Relaxed structures from a DFT study of a stack of amorphous Y2O3 on amorphous SiO2

They can include metastable forms and reference structures, such as a clean host or a free molecule. Learned potentials proposed many of the starting structures, and made any amorphous part.

A periodic cell (O130Si35Y40), relaxed in r2SCAN:
205
Lattice="11 0 0 0 11 0 0 0 24.2653" pbc="T T T"
Si 1.238 5.887 0.161
Y 9.074 6.692 0.43
O 10.416 2.283 0.541
O 10.783 5.256 0.505
Y 7.31 9.637 0.452
Si 4.282 0.879 0.593
O 6.962 7.533 0.639
O 1.258 7.428 0.704
O 5.693 0.268 1.021
O 8.731 0.263 1.007
O 2.4 5.176 1.046
O 5.516 4.56 1.226
Y 5.131 6.673 1.164
O 9.153 8.583 1.453
O 3.293 1.555 1.722
O 7.95 3.07 1.686
O 3.819 8.368 1.704
O 0.812 0.054 1.884
Y 3.751 3.721 2.108
Y 10.089 3.964 2.281
O 8.646 5.84 2.356
Y 7.136 1.073 2.632
O 6.834 9.645 2.592
Y 2.09 7.051 2.817
Y 10.155 9.986 2.781
O 5.559 2.66 3.105
Y 6.936 4.424 3.208
Y 7.639 7.738 3.152
O 5.886 6.444 3.297
Y 1.874 1.052 3.464
O 0.47 2.815 3.559
O 3.32 5.187 3.671
O 0.73 8.593 3.725
Y 4.803 9.427 3.664
O 0.508 5.696 3.761
O 8.873 0.514 3.933
O 8.808 3.819 4.373
O 6.054 0.338 4.477
O 3.373 7.904 4.478
O 9.042 8.778 4.459
O 3.3 10.738 4.484
O 2.958 2.533 4.863
Y 10.418 7.162 4.937
Y 1.681 4.331 5.04
Y 9.958 2.032 5.106
Y 5.096 2.166 5.188
Y 4.584 6.192 5.21
O 6.315 8.402 5.232
O 0.635 0.334 5.282
O 6.005 4.293 5.381
Y 1.945 9.316 5.445
Y 7.613 10.269 5.418
O 9.091 6.277 6.398
O 0.478 2.995 6.541
Y 7.937 4.43 6.524
O 2.965 5.42 6.548
O 8.212 2.072 6.551
O 0.674 7.788 6.615
Y 2.118 1.413 6.739
O 4.311 1.485 7.177
O 4.182 8.159 7.369
Y 6.401 7.972 7.468
O 2.135 10.35 7.527
O 6.604 10.431 7.463
O 6.635 5.836 7.953
Y 2.341 6.998 7.989
Y 7.631 1.172 8.414
Y 9.974 6.723 8.356
O 8.945 8.873 8.373
Y 0.03 9.998 8.354
Y 4.345 10.263 8.399
Y 10.921 3.227 8.646
O 9.063 4.464 8.585
O 0.837 5.318 8.747
Y 4.282 2.882 8.838
O 9.886 1.125 8.927
O 2.103 2.178 8.929
O 0.571 8.126 9.191
O 6.504 2.899 9.341
O 5.861 8.712 9.523
Y 7.249 4.935 9.832
O 4.609 1.064 9.919
O 8.623 6.851 10.334
O 2.768 6.981 10.298
Y 7.825 9.067 10.312
O 3.238 9.717 10.348
O 0.703 10.65 10.358
O 7.735 0.233 10.494
O 3.619 4.12 10.641
Y 1.637 5.192 10.724
Y 2.558 0.791 10.855
O 0.165 3.372 10.954
Y 9.889 0.75 11.115
O 5.523 5.955 11.074
Y 1.316 8.611 11.123
Y 4.572 8.039 11.169
Y 6.147 1.561 11.516
O 10.989 6.5 11.518
O 9.768 9.458 11.617
Si 4.674 4.739 11.747
Si 9.402 6.393 11.696
O 8.745 4.9 11.884
O 8.296 2.301 12.068
O 5.686 3.585 12.17
O 0.859 1.432 12.445
O 6.414 9.057 12.392
Si 0.488 2.981 12.51
O 4.116 0.932 12.579
O 3.051 8.431 12.832
Si 8.718 3.596 12.906
O 3.704 5.451 12.932
O 8.927 7.349 12.943
O 1.655 4.043 12.969
Si 9.544 8.854 13.095
O 10.222 3.335 13.452
O 0.028 8.71 13.75
Si 6.887 9.729 13.784
O 8.53 9.868 13.844
O 6.233 0.267 13.864
Si 2.396 5.204 13.861
Si 4.574 0.493 14.041
O 1.345 6.444 14.011
O 7.824 4.029 14.158
Si 3.445 8.632 14.372
O 4.08 10.081 14.608
Si 0.843 7.773 14.816
O 4.458 7.482 14.938
O 6.583 8.904 15.149
O 4.111 1.562 15.165
O 6.824 6.286 15.173
O 2.127 8.582 15.316
O 2.694 4.769 15.374
Si 7.342 4.795 15.478
Si 5.913 7.523 15.661
O 0.082 4.259 15.962
O 6.104 3.96 16.076
O 10.933 7.519 16.115
Si 1.635 4.159 16.439
O 1.956 2.59 16.472
O 8.579 4.83 16.539
Si 3.337 1.774 16.571
O 9.371 2.318 16.829
Si 9.824 3.867 16.915
O 2.859 0.415 17.289
O 6.861 1.7 17.295
O 5.797 7.471 17.295
Si 5.903 3.03 17.367
O 4.348 2.652 17.473
Si 10.56 7.901 17.642
O 9.06 8.491 17.637
Si 8.384 1.574 17.882
O 1.727 4.953 17.854
O 4.159 9.332 17.961
O 8.936 0.082 18.104
O 6.777 9.732 18.09
Si 5.573 8.687 18.353
O 0.512 8.964 18.413
O 10.344 4.059 18.451
O 10.646 6.566 18.509
Si 8.325 9.647 18.489
Si 3.438 10.64 18.568
O 6.344 3.864 18.686
Si 0.427 5.196 18.823
O 4.495 0.638 19.272
O 8.37 2.314 19.328
O 2.379 10.161 19.687
Si 7.167 3.215 19.926
Si 1.088 9.221 19.915
O 5.596 8.443 19.959
O 8.466 9.286 20.073
O 0.888 5.23 20.355
Si 4.994 1.136 20.722
O 6.148 2.263 20.732
O 1.375 7.823 20.701
O 0.036 10.062 20.824
O 7.743 4.38 20.861
O 3.298 6.057 21.027
Si 1.716 6.314 21.232
O 8.39 6.907 21.317
Si 5.448 9.209 21.412
O 5.638 10.826 21.384
O 3.747 1.799 21.499
Si 8.286 8.511 21.463
O 5.887 6.109 21.623
Si 7.434 5.665 21.787
Si 4.394 5.807 22.195
O 4.15 8.824 22.177
O 6.887 8.875 22.223
Si 10.684 10.041 22.412
O 4.437 4.19 22.5
O 9.416 8.97 22.57
Si 3.66 2.786 22.788
O 1.337 6.087 22.78
O 10.205 0.479 23.017
O 8.032 1.89 23.32
O 7.785 5.274 23.309
O 0.993 9.768 23.262
O 2.23 2.761 23.435
O 4.049 6.618 23.524
O 4.753 2.184 23.913
Y 2.856 8.72 23.922
Y 6.804 3.421 24.107
O 3.303 10.904 24.065
Si 9.268 1.352 24.158
Y 1.221 0.955 24.256

A periodic cell (O130Si35Y40), relaxed in HSE06:
205
Lattice="11 0 0 0 11 0 0 0 24.2653" pbc="T T T"
Y 1.2 0.949 0.009
Si 1.228 5.886 0.164
Y 9.039 6.69 0.431
O 10.395 2.281 0.542
O 10.763 5.29 0.526
Y 7.288 9.642 0.494
Si 4.26 0.89 0.625
O 1.293 7.425 0.7
O 6.945 7.546 0.658
O 8.701 0.268 1.017
O 2.372 5.146 1.041
O 5.661 0.27 1.072
O 5.508 4.562 1.225
Y 5.125 6.668 1.161
O 9.137 8.579 1.459
O 3.268 1.589 1.733
O 7.932 3.062 1.694
O 3.829 8.36 1.703
O 0.775 0.082 1.911
Y 3.745 3.738 2.107
Y 10.057 3.962 2.277
O 8.614 5.827 2.338
O 6.84 9.648 2.626
Y 7.126 1.084 2.656
Y 2.074 7.069 2.825
Y 10.137 9.987 2.788
O 5.548 2.674 3.112
Y 7.634 7.725 3.146
Y 6.924 4.422 3.211
O 5.882 6.44 3.287
Y 1.851 1.083 3.471
O 0.45 2.849 3.563
Y 4.787 9.433 3.643
O 3.305 5.202 3.656
O 0.726 8.623 3.728
O 0.514 5.747 3.802
O 8.863 0.512 3.959
O 8.79 3.812 4.354
O 3.29 10.745 4.424
O 6.042 0.362 4.488
O 3.367 7.926 4.471
O 9.028 8.761 4.452
O 2.942 2.548 4.874
Y 1.667 4.349 5.036
Y 10.442 7.207 4.975
Y 9.953 2.052 5.111
Y 5.072 2.187 5.183
Y 4.566 6.199 5.174
O 6.294 8.391 5.236
O 0.65 0.368 5.289
O 6.003 4.308 5.381
Y 1.95 9.362 5.432
Y 7.581 10.239 5.389
O 9.159 6.257 6.412
O 0.477 3.016 6.541
Y 7.944 4.457 6.525
O 2.943 5.471 6.51
O 8.272 2.158 6.6
O 0.685 7.882 6.626
Y 2.108 1.445 6.754
O 4.303 1.511 7.173
O 4.171 8.187 7.395
O 6.637 10.441 7.441
Y 6.357 7.983 7.473
O 2.151 10.382 7.519
O 6.663 5.868 7.953
Y 2.331 7.019 7.974
Y 7.66 1.184 8.402
Y 9.968 6.73 8.382
O 8.989 8.884 8.4
Y 0.053 9.979 8.354
Y 4.335 10.28 8.405
Y 10.903 3.246 8.635
O 9.061 4.486 8.602
O 0.835 5.332 8.729
O 9.903 1.131 8.931
O 2.107 2.186 8.935
Y 4.286 2.867 8.855
O 0.589 8.119 9.194
O 6.508 2.899 9.326
O 5.869 8.738 9.517
Y 7.249 4.942 9.823
O 4.603 1.063 9.922
O 8.611 6.86 10.339
O 2.776 6.989 10.282
Y 7.836 9.082 10.3
O 3.243 9.722 10.345
O 0.709 10.633 10.364
O 7.74 0.246 10.473
O 3.615 4.146 10.617
Y 1.637 5.205 10.697
Y 2.555 0.786 10.852
O 0.163 3.408 10.929
Y 9.897 0.743 11.1
O 5.521 5.962 11.067
Y 4.582 8.042 11.146
Y 1.341 8.604 11.109
Y 6.158 1.566 11.5
O 10.986 6.503 11.495
O 9.743 9.474 11.626
Si 4.67 4.745 11.728
Si 9.402 6.396 11.689
O 8.744 4.904 11.871
O 8.3 2.303 12.056
O 5.679 3.584 12.124
O 0.855 1.457 12.4
O 6.431 9.046 12.384
Si 0.482 3.003 12.475
O 4.132 0.93 12.569
O 3.075 8.4 12.814
Si 8.719 3.6 12.888
O 1.647 4.061 12.94
O 3.709 5.433 12.93
O 8.943 7.343 12.943
Si 9.543 8.851 13.096
O 10.223 3.34 13.428
O 0.033 8.709 13.736
Si 2.396 5.199 13.848
Si 6.89 9.708 13.782
O 6.242 0.249 13.854
O 8.53 9.844 13.866
Si 4.588 0.475 14.024
O 1.356 6.446 14.01
O 7.823 4.036 14.136
Si 3.459 8.611 14.352
O 4.098 10.057 14.569
Si 0.852 7.78 14.803
O 4.457 7.464 14.944
O 6.575 8.881 15.142
O 4.117 1.524 15.158
O 6.822 6.268 15.2
O 2.137 8.591 15.287
O 2.684 4.745 15.355
Si 7.351 4.777 15.471
Si 5.908 7.508 15.67
O 0.092 4.219 15.962
O 6.125 3.923 16.063
O 10.952 7.542 16.108
Si 1.644 4.129 16.431
O 1.978 2.566 16.466
O 8.593 4.796 16.522
Si 3.354 1.745 16.564
O 9.388 2.292 16.847
Si 9.835 3.841 16.916
O 2.868 0.394 17.29
O 6.881 1.681 17.304
O 5.789 7.465 17.303
Si 5.921 3.006 17.359
O 4.37 2.621 17.457
Si 10.578 7.9 17.638
O 9.077 8.483 17.639
O 1.738 4.921 17.845
Si 8.397 1.558 17.898
O 4.17 9.325 17.986
O 8.941 0.067 18.132
O 6.791 9.704 18.106
O 10.35 4.053 18.447
Si 5.579 8.672 18.37
O 0.515 8.957 18.43
O 10.675 6.553 18.48
Si 8.338 9.627 18.499
Si 3.438 10.63 18.577
O 6.354 3.851 18.672
Si 0.441 5.183 18.809
O 4.482 0.638 19.277
O 8.377 2.311 19.335
O 2.381 10.148 19.692
Si 7.168 3.211 19.919
Si 1.089 9.216 19.928
O 5.602 8.431 19.976
O 8.487 9.255 20.077
O 0.891 5.228 20.343
Si 5.002 1.129 20.717
O 6.146 2.261 20.717
O 1.369 7.819 20.719
O 0.051 10.067 20.839
O 7.731 4.377 20.857
O 3.283 6.056 21.041
Si 1.702 6.306 21.239
O 8.374 6.893 21.337
Si 5.474 9.21 21.423
O 5.663 10.822 21.361
O 3.761 1.776 21.51
Si 8.302 8.497 21.471
O 5.869 6.083 21.638
Si 7.417 5.651 21.793
Si 4.374 5.789 22.207
O 4.195 8.844 22.223
O 6.912 8.886 22.231
Si 10.691 10.033 22.423
O 4.401 4.176 22.508
O 9.445 8.94 22.564
Si 3.649 2.761 22.793
O 1.31 6.064 22.78
O 10.188 0.457 23.039
O 8.023 1.894 23.329
O 7.763 5.26 23.315
O 0.998 9.775 23.279
O 2.215 2.715 23.42
O 4.036 6.607 23.531
O 4.742 2.177 23.929
Y 2.866 8.727 23.93
Y 6.797 3.413 24.127
O 3.283 10.903 24.116
Si 9.251 1.347 24.165
